Relaxed structures from a DFT study of Nb (Im-3m); in shear on (110) along [1-11]

They can include metastable forms, forms that only their symmetry keeps from distorting, and reference structures, such as a clean host or a free molecule. Many lattices were held, and may come from another functional.

The crystal (Nb), relaxed in r2SCAN with its shear strain held at 1.4% and its other strains free:
{"group": "P-1", "cell": {"a": 2.83, "b": 2.864, "c": 2.869, "alpha": 109.65, "beta": 109.27, "gamma": 108.91}, "sites": [["Nb", "1a", 0, 0, 0]]}

The crystal (Nb), relaxed in r2SCAN with its shear strain held at 3.5% and its other strains free:
{"group": "P-1", "cell": {"a": 2.768, "b": 2.881, "c": 2.894, "alpha": 110.21, "beta": 108.86, "gamma": 108.07}, "sites": [["Nb", "1a", 0, 0, 0]]}

The crystal (Nb), relaxed in r2SCAN with its shear strain held at 7% and its other strains free:
{"group": "P-1", "cell": {"a": 2.749, "b": 2.835, "c": 2.915, "alpha": 109.89, "beta": 109.75, "gamma": 106.01}, "sites": [["Nb", "1a", 0, 0, 0]]}

The crystal (Nb), relaxed in r2SCAN with its shear strain held at 5.25% and its other strains free:
{"group": "P-1", "cell": {"a": 2.753, "b": 2.861, "c": 2.907, "alpha": 110.16, "beta": 109.22, "gamma": 107.04}, "sites": [["Nb", "1a", 0, 0, 0]]}

The crystal (Nb), relaxed in r2SCAN with its shear strain held at 2.45% and its other strains free:
{"group": "P-1", "cell": {"a": 2.786, "b": 2.883, "c": 2.886, "alpha": 110.12, "beta": 108.84, "gamma": 108.58}, "sites": [["Nb", "1a", 0, 0, 0]]}

The crystal (Nb), relaxed in r2SCAN with its shear strain held at 10.5% and its other strains free:
{"group": "P-1", "cell": {"a": 2.736, "b": 2.817, "c": 2.918, "alpha": 109.61, "beta": 110.54, "gamma": 104.25}, "sites": [["Nb", "1a", 0, 0, 0]]}

The crystal (Nb), relaxed in r2SCAN with its shear strain held at 14% and its other strains free:
{"group": "P-1", "cell": {"a": 2.726, "b": 2.805, "c": 2.92, "alpha": 109.48, "beta": 111.28, "gamma": 102.47}, "sites": [["Nb", "1a", 0, 0, 0]]}

The crystal (Nb), relaxed in r2SCAN with its shear strain held at 17.5% and its other strains free:
{"group": "P-1", "cell": {"a": 2.721, "b": 2.79, "c": 2.932, "alpha": 109.61, "beta": 112.14, "gamma": 100.47}, "sites": [["Nb", "1a", 0, 0, 0]]}

The crystal (Nb), relaxed in r2SCAN with its shear strain held at 24.5% and its other strains free:
{"group": "P-1", "cell": {"a": 2.726, "b": 2.755, "c": 2.984, "alpha": 110.91, "beta": 114.1, "gamma": 95.75}, "sites": [["Nb", "1a", 0, 0, 0]]}

The crystal (Nb), relaxed in r2SCAN with its shear strain held at 22.75% and its other strains free:
{"group": "P-1", "cell": {"a": 2.724, "b": 2.764, "c": 2.966, "alpha": 110.33, "beta": 113.59, "gamma": 97.07}, "sites": [["Nb", "1a", 0, 0, 0]]}

The crystal (Nb), relaxed in r2SCAN with its shear strain held at 21% and its other strains free:
{"group": "P-1", "cell": {"a": 2.722, "b": 2.772, "c": 2.951, "alpha": 109.94, "beta": 113.09, "gamma": 98.29}, "sites": [["Nb", "1a", 0, 0, 0]]}

The crystal (Nb), relaxed in PBEsol with its shear strain held at 1.4% and its other strains free:
{"group": "P-1", "cell": {"a": 2.813, "b": 2.833, "c": 2.834, "alpha": 109.47, "beta": 109.43, "gamma": 108.92}, "sites": [["Nb", "1a", 0, 0, 0]]}

The crystal (Nb), relaxed in PBEsol with its shear strain held at 3.5% and its other strains free:
{"group": "P-1", "cell": {"a": 2.766, "b": 2.833, "c": 2.857, "alpha": 109.82, "beta": 109.25, "gamma": 107.92}, "sites": [["Nb", "1a", 0, 0, 0]]}

The crystal (Nb), relaxed in PBEsol with its shear strain held at 7% and its other strains free:
{"group": "P-1", "cell": {"a": 2.741, "b": 2.802, "c": 2.872, "alpha": 109.55, "beta": 109.96, "gamma": 106.07}, "sites": [["Nb", "1a", 0, 0, 0]]}

The crystal (Nb), relaxed in PBEsol with its shear strain held at 2.45% and its other strains free:
{"group": "P-1", "cell": {"a": 2.791, "b": 2.834, "c": 2.844, "alpha": 109.62, "beta": 109.36, "gamma": 108.44}, "sites": [["Nb", "1a", 0, 0, 0]]}

The crystal (Nb), relaxed in PBEsol with its shear strain held at 5.25% and its other strains free:
{"group": "P-1", "cell": {"a": 2.752, "b": 2.811, "c": 2.87, "alpha": 109.69, "beta": 109.63, "gamma": 106.92}, "sites": [["Nb", "1a", 0, 0, 0]]}

The crystal (Nb), relaxed in PBEsol with its shear strain held at 2.98% and its other strains free:
{"group": "P-1", "cell": {"a": 2.779, "b": 2.834, "c": 2.85, "alpha": 109.71, "beta": 109.32, "gamma": 108.19}, "sites": [["Nb", "1a", 0, 0, 0]]}

The crystal (Nb), relaxed in PBEsol with its shear strain held at 10.5% and its other strains free:
{"group": "P-1", "cell": {"a": 2.726, "b": 2.79, "c": 2.871, "alpha": 109.28, "beta": 110.64, "gamma": 104.4}, "sites": [["Nb", "1a", 0, 0, 0]]}

The crystal (Nb), relaxed in PBEsol with its shear strain held at 14% and its other strains free:
{"group": "P-1", "cell": {"a": 2.712, "b": 2.782, "c": 2.872, "alpha": 109.16, "beta": 111.26, "gamma": 102.69}, "sites": [["Nb", "1a", 0, 0, 0]]}

The crystal (Nb), relaxed in PBEsol with its shear strain held at 17.5% and its other strains free:
{"group": "P-1", "cell": {"a": 2.705, "b": 2.768, "c": 2.882, "alpha": 109.24, "beta": 112.05, "gamma": 100.74}, "sites": [["Nb", "1a", 0, 0, 0]]}

The crystal (Nb), relaxed in PBEsol with its shear strain held at 24.5% and its other strains free:
{"group": "P-1", "cell": {"a": 2.706, "b": 2.735, "c": 2.931, "alpha": 110.44, "beta": 113.9, "gamma": 96.13}, "sites": [["Nb", "1a", 0, 0, 0]]}

The crystal (Nb), relaxed in PBEsol with its shear strain held at 22.75% and its other strains free:
{"group": "P-1", "cell": {"a": 2.704, "b": 2.744, "c": 2.914, "alpha": 109.96, "beta": 113.38, "gamma": 97.4}, "sites": [["Nb", "1a", 0, 0, 0]]}

The crystal (Nb), relaxed in PBEsol with its shear strain held at 21% and its other strains free:
{"group": "P-1", "cell": {"a": 2.703, "b": 2.751, "c": 2.901, "alpha": 109.62, "beta": 112.91, "gamma": 98.57}, "sites": [["Nb", "1a", 0, 0, 0]]}

The crystal (Nb), relaxed in RPBE with its shear strain held at 1.4% and its other strains free:
{"group": "P-1", "cell": {"a": 2.862, "b": 2.883, "c": 2.885, "alpha": 109.48, "beta": 109.44, "gamma": 108.91}, "sites": [["Nb", "1a", 0, 0, 0]]}

The crystal (Nb), relaxed in RPBE with its shear strain held at 3.5% and its other strains free:
{"group": "P-1", "cell": {"a": 2.814, "b": 2.887, "c": 2.906, "alpha": 109.87, "beta": 109.29, "gamma": 107.95}, "sites": [["Nb", "1a", 0, 0, 0]]}

The crystal (Nb), relaxed in RPBE with its shear strain held at 7% and its other strains free:
{"group": "P-1", "cell": {"a": 2.785, "b": 2.86, "c": 2.926, "alpha": 109.73, "beta": 109.98, "gamma": 106.08}, "sites": [["Nb", "1a", 0, 0, 0]]}

The crystal (Nb), relaxed in RPBE with its shear strain held at 10.5% and its other strains free:
{"group": "P-1", "cell": {"a": 2.772, "b": 2.843, "c": 2.926, "alpha": 109.42, "beta": 110.78, "gamma": 104.36}, "sites": [["Nb", "1a", 0, 0, 0]]}

The crystal (Nb), relaxed in RPBE with its shear strain held at 14% and its other strains free:
{"group": "P-1", "cell": {"a": 2.76, "b": 2.832, "c": 2.929, "alpha": 109.32, "beta": 111.5, "gamma": 102.6}, "sites": [["Nb", "1a", 0, 0, 0]]}

The crystal (Nb), relaxed in RPBE with its shear strain held at 17.5% and its other strains free:
{"group": "P-1", "cell": {"a": 2.753, "b": 2.817, "c": 2.942, "alpha": 109.44, "beta": 112.32, "gamma": 100.61}, "sites": [["Nb", "1a", 0, 0, 0]]}

The crystal (Nb), relaxed in RPBE with its shear strain held at 24.5% and its other strains free:
{"group": "P-1", "cell": {"a": 2.756, "b": 2.783, "c": 2.992, "alpha": 110.77, "beta": 114.16, "gamma": 95.92}, "sites": [["Nb", "1a", 0, 0, 0]]}

The crystal (Nb), relaxed in RPBE with its shear strain held at 22.75% and its other strains free:
{"group": "P-1", "cell": {"a": 2.753, "b": 2.792, "c": 2.975, "alpha": 110.24, "beta": 113.65, "gamma": 97.22}, "sites": [["Nb", "1a", 0, 0, 0]]}

The crystal (Nb), relaxed in RPBE with its shear strain held at 21% and its other strains free:
{"group": "P-1", "cell": {"a": 2.752, "b": 2.8, "c": 2.962, "alpha": 109.88, "beta": 113.19, "gamma": 98.41}, "sites": [["Nb", "1a", 0, 0, 0]]}
